Relaxed structures: P6/mmm AlB2(10-11) on Fm-3m Ni(110)

4 cells of AlB2(10-11) on 6 of Ni(110), with [1-210] along [1-1-1]; the film is strained by +2.0% and +0.5% in the plane and −1.1% along its normal. The learned potential PET-MAD placed the film on the substrate, for up to three pairs of terminations. DFT then relaxed up to 6 Å on each side of the interface, with the rest of the substrate held and the rest of the film rigid, and the same atoms of each slab alone.

The interface (24 Al, 48 B and 60 Ni atoms), relaxed in r2SCAN+rVV10:
132
Lattice="4.9059 3.469 0 -4.9059 6.938 0 0 0 36" pbc="T T F"
Ni -1.226 1.735 6.519
Ni 1.226 1.734 6.519
Ni -3.679 5.204 6.519
Ni -1.226 5.203 6.519
Ni 1.227 5.204 6.519
Ni -1.226 8.672 6.519
Ni 0 0 7.746
Ni -2.453 3.469 7.746
Ni 0 3.469 7.746
Ni 2.453 3.469 7.746
Ni -2.453 6.938 7.746
Ni 0 6.938 7.746
Ni -1.226 1.735 8.972
Ni 1.226 1.734 8.972
Ni -3.679 5.204 8.972
Ni -1.226 5.203 8.972
Ni 1.227 5.204 8.972
Ni -1.226 8.672 8.972
Ni 0 0 10.199
Ni -2.453 3.469 10.199
Ni 0 3.469 10.199
Ni 2.453 3.469 10.199
Ni -2.453 6.938 10.199
Ni 0 6.938 10.199
Ni -1.226 1.735 11.425
Ni 1.226 1.734 11.425
Ni -3.679 5.204 11.425
Ni -1.226 5.203 11.425
Ni 1.227 5.204 11.425
Ni -1.226 8.672 11.425
Ni 0 0.008 12.649
Ni 2.451 3.468 12.631
Ni -0.009 6.936 12.641
Ni 2.445 6.944 12.642
Ni -0.008 3.476 12.651
Ni -2.461 6.948 12.66
Ni 3.676 5.207 13.85
Ni 1.22 1.759 13.893
Ni -1.253 5.215 13.887
Ni 1.209 5.204 13.858
Ni -1.228 8.682 13.868
Ni 1.219 8.682 13.863
Ni 0.01 0.03 15.107
Ni -0.039 3.481 15.106
Ni 2.443 3.503 15.07
Ni -0.023 6.92 15.096
Ni 2.424 6.917 15.076
Ni -2.469 6.978 15.143
Ni -1.218 1.784 16.292
Ni 1.162 5.139 16.302
Ni -1.196 8.706 16.278
Ni 1.223 8.659 16.283
Ni 1.197 1.865 16.379
Ni -1.303 5.168 16.361
Ni 2.586 3.523 17.46
Ni 2.323 6.807 17.509
Ni -4.815 6.948 17.546
Ni -0.077 6.868 17.49
Ni -2.47 7.186 17.591
Ni -0.016 3.575 17.85
Al 1.072 8.547 18.708
Al -1.078 1.718 18.845
B 1.251 1.365 18.864
B 0.564 5.653 18.933
B 3.759 2.948 19.053
B -1.895 3.976 19.163
Al -1.484 6.268 19.369
Al 1.635 3.597 19.531
B -2.016 8.53 19.569
B 2.003 6.142 19.736
B -4.542 6.981 19.669
B -0.417 4.413 19.785
B -3.711 5.981 20.93
B -1.303 7.732 21.017
B 2.603 5.179 21.05
Al 1.329 1.391 21.247
B 0.111 3.489 21.151
Al 3.837 3.128 21.322
Al -2.228 4.106 21.328
Al 0.347 5.87 21.328
B -0.801 2.14 21.729
B -2.181 6.412 21.689
B 0.283 8.166 21.651
B 1.667 3.876 21.753
B -0.211 1.197 23.022
B 2.249 2.927 23.031
B -1.476 5.535 23.003
B 0.978 7.293 23.005
Al 2.455 5.318 23.348
Al -3.789 6.151 23.317
Al -1.334 7.881 23.312
Al -0.029 3.581 23.354
B 1.338 1.59 23.654
B 3.791 3.325 23.654
B -2.341 4.192 23.654
B 0.111 5.926 23.654
B -1.71 3.295 24.991
B 0.743 5.029 24.991
B -2.936 7.631 24.991
B -0.483 9.366 24.991
Al -0.327 1.338 25.324
Al 2.126 3.072 25.324
Al -1.553 5.674 25.324
Al 0.9 7.408 25.324
B -0.164 3.714 25.666
B 2.289 5.449 25.666
B -3.844 6.316 25.666
B -1.391 8.05 25.666
B 0.486 2.792 26.99
B 2.939 4.526 26.99
B -3.193 5.394 26.99
B -0.74 7.128 26.99
Al -1.832 3.464 27.284
Al 0.621 5.198 27.284
Al -3.058 7.8 27.284
Al -0.605 9.535 27.284
B -0.417 1.47 27.634
B 2.036 3.204 27.634
B -1.643 5.806 27.634
B 0.81 7.541 27.634
B 0.219 0.563 29.002
B 2.672 2.297 29.002
B -1.007 4.899 29.002
B 1.446 6.633 29.002
Al 0.326 3.008 29.337
Al 2.779 4.743 29.337
Al -3.354 5.61 29.337
Al -0.901 7.345 29.337
B -1.869 3.515 29.488
B 0.584 5.25 29.488
B -3.095 7.851 29.488
B -0.642 9.586 29.488

The strained slab of P6/mmm AlB2(10-11) alone (24 Al and 48 B atoms), relaxed in r2SCAN+rVV10:
72
Lattice="4.9059 3.469 0 -4.9059 6.938 0 0 0 24" pbc="T T F"
B 1.434 1.456 6.851
Al -0.76 1.955 6.929
B 3.887 3.19 6.851
Al 1.693 3.69 6.929
B -2.246 4.058 6.851
B 0.207 5.792 6.851
Al -1.986 6.292 6.929
Al 0.467 8.026 6.929
B -0.66 4.417 7.376
B 1.793 6.151 7.376
B -4.34 7.019 7.376
B -1.887 8.753 7.376
B 0.004 3.479 8.702
B 2.457 5.213 8.702
B -3.676 6.08 8.702
B -1.223 7.815 8.702
Al 1.405 1.497 9.044
Al 3.858 3.231 9.044
Al -2.275 4.098 9.044
Al 0.178 5.833 9.044
B -0.9 2.154 9.363
B 1.553 3.889 9.363
B -2.126 6.49 9.363
B 0.327 8.225 9.363
B -0.251 1.238 10.673
B 2.202 2.972 10.673
B -1.478 5.574 10.673
B 0.975 7.308 10.673
Al -0.088 3.607 10.991
Al 2.365 5.341 10.991
Al -3.767 6.208 10.991
Al -1.314 7.943 10.991
B 1.311 1.63 11.329
B 3.764 3.365 11.329
B -2.368 4.232 11.329
B 0.085 5.966 11.329
B -1.736 3.335 12.666
B 0.717 5.069 12.666
B -2.963 7.671 12.666
B -0.51 9.406 12.666
Al -0.353 1.377 12.999
Al 2.1 3.112 12.999
Al -1.58 5.714 12.999
Al 0.873 7.448 12.999
B -0.191 3.754 13.341
B 2.262 5.489 13.341
B -3.87 6.356 13.341
B -1.417 8.09 13.341
B 0.459 2.832 14.665
B 2.912 4.566 14.665
B -3.22 5.434 14.665
B -0.767 7.168 14.665
Al -1.859 3.504 14.959
Al 0.594 5.238 14.959
Al -3.085 7.84 14.959
Al -0.632 9.575 14.959
B -0.443 1.51 15.309
B 2.009 3.244 15.309
B -1.67 5.846 15.309
B 0.783 7.581 15.309
B 0.192 0.603 16.677
B 2.645 2.337 16.677
B -1.034 4.939 16.677
B 1.419 6.673 16.677
Al 0.299 3.048 17.012
Al 2.752 4.783 17.012
Al -3.381 5.65 17.012
Al -0.928 7.384 17.012
B -1.896 3.555 17.163
B 0.557 5.29 17.163
B -3.122 7.891 17.163
B -0.669 9.626 17.163
